Relaxed structures from a DFT study of these cases:
- RuO4 adsorbed on a full inhibitor layer of 1,3-dimethylimidazol-2-ylidene (bound by IMe + H* → C5H9N2*; 0.7 per nm²) on amorphous SiO2 with 4.1 OH per nm²
- the reaction [C5H8N2]H* + RuO4 → [C5H8N2]ORuO2(OH)* at a full inhibitor layer of 1,3-dimethylimidazol-2-ylidene (bound by IMe + H* → C5H9N2*; 0.7 per nm²) on amorphous SiO2 with 4.1 OH per nm²
- the reaction O-H* + RuO4 → O-RuO3(OH)* at a full inhibitor layer of 1,3-dimethylimidazol-2-ylidene (bound by IMe + H* → C5H9N2*; 0.7 per nm²) on amorphous SiO2 with 4.1 OH per nm²

They can include metastable forms and reference structures, such as a clean host or a free molecule. Learned potentials proposed many of the starting structures, and made any amorphous part.

A slab (C5H20N2O64RuSi29), relaxed in r2SCAN+rVV10 with the first 34 atoms held:
121
Lattice="12.0481 0 0 -0.1842 12.0409 0 0 0 27.5" pbc="T T F"
H 6.495 8.504 6
H 1.397 2.37 6.221
H 5.891 4.253 6.189
H 11.44 11.547 6.235
O 0.269 11.591 6.618
O 0.771 2.226 6.933
O 8.161 3.645 7.092
H 10.633 4.226 7.212
Si 6.606 3.958 7.436
Si 6.571 8.685 7.449
Si 0.771 0.764 7.654
O 7.192 10.182 7.743
H 2.94 4.14 7.884
Si 9.444 3.98 8.027
O 5.941 2.668 8.148
O 7.549 7.546 8.092
O 5.076 8.57 8.086
O 2.237 0.405 8.21
O 6.488 5.182 8.481
O 9.145 0.083 8.704
O 11.695 0.874 8.784
O 9.067 5.368 8.81
O 3.884 10.753 8.875
O 9.703 2.679 8.951
Si 7.654 6.183 8.968
Si 7.948 10.878 9
Si 3.326 0.06 9.347
Si 10.2 1.178 9.301
Si 4.285 9.267 9.312
O 8.806 9.659 9.647
O 2.968 8.441 9.835
O 6.863 11.426 10.101
O 5.329 9.28 10.562
O 2.308 11.819 10.685
Si 3.013 4.298 9.323
O 3.023 5.892 9.456
O 4.473 1.162 9.658
Si 5.359 2.514 9.664
O 4.372 3.739 9.996
O 1.789 3.595 10.121
O 7.308 6.421 10.528
Si 2.851 7.02 10.567
O 6.519 2.627 10.802
O 10.349 1.104 10.903
Si 9.165 9.468 11.231
O 1.4 6.791 11.253
O 11.707 3.296 11.515
Si 1.273 3.314 11.63
O 4.132 7.026 11.578
O 10.627 10.022 11.57
O 8.988 7.95 11.712
Si 7.089 11.502 11.71
O 9.026 3.189 11.788
Si 10.44 2.383 11.899
Si 4.973 8.392 11.913
O 7.98 0.866 12.006
Si 7.597 2.432 12
Si 7.66 7.048 11.972
Si 1.993 0.276 12.133
O 8.129 10.345 12.119
O 1.926 1.917 12.179
O 0.318 11.775 12.321
O 6.41 7.968 12.502
O 1.671 4.574 12.605
Si 1.147 6.125 12.716
Si 11.432 10.588 12.848
O 5.852 11.396 12.751
O 4.009 9.243 12.882
O 7.931 5.968 13.123
O 2.772 11.589 13.217
O 11.683 6.163 13.287
O 10.741 1.859 13.397
O 0.223 9.322 13.384
O 7.065 2.736 13.497
H 4.374 3.633 13.561
O 1.952 7.157 13.696
Si 3.356 10.264 13.958
O 10.459 11.284 13.983
H 4.12 1.973 14.165
H 2.771 3.134 14.152
C 3.84 3.019 14.281
Si 1.15 8.421 14.373
Si 5.919 11.32 14.407
Si 10.269 0.755 14.458
H 7.934 10.344 14.461
O 8.702 0.916 14.74
Si 8.281 6.244 14.721
O 9.657 7.162 14.69
Si 11.146 6.555 14.805
O 1.266 0.733 14.946
Si 7.372 1.882 14.879
O 2.279 9.462 14.88
O 7.071 10.277 14.885
O 6.2 0.768 15.016
O 4.525 10.734 14.952
H 6.938 8.039 15.091
H 5.488 5.137 15.276
O 7.066 7.125 15.376
O 0.123 7.698 15.403
O 8.551 4.933 15.549
N 4.189 3.452 15.619
O 11.122 5.22 15.728
H 10.152 4.935 15.804
O 11.002 1.163 15.902
H 7.893 3.776 15.919
H 0.294 3.897 15.896
C 4.973 4.475 15.954
O 7.437 2.84 16.136
O 1.166 3.467 16.063
Ru 1.119 1.617 16.378
H 10.411 1.279 16.655
O 3.031 1.734 16.76
C 3.732 2.837 16.779
N 5.04 4.543 17.281
H 6.308 6.184 17.325
C 4.278 3.537 17.825
O 0.615 1.269 17.943
C 5.909 5.446 18.018
H 6.731 4.875 18.447
H 5.336 5.935 18.804
H 4.191 3.385 18.885
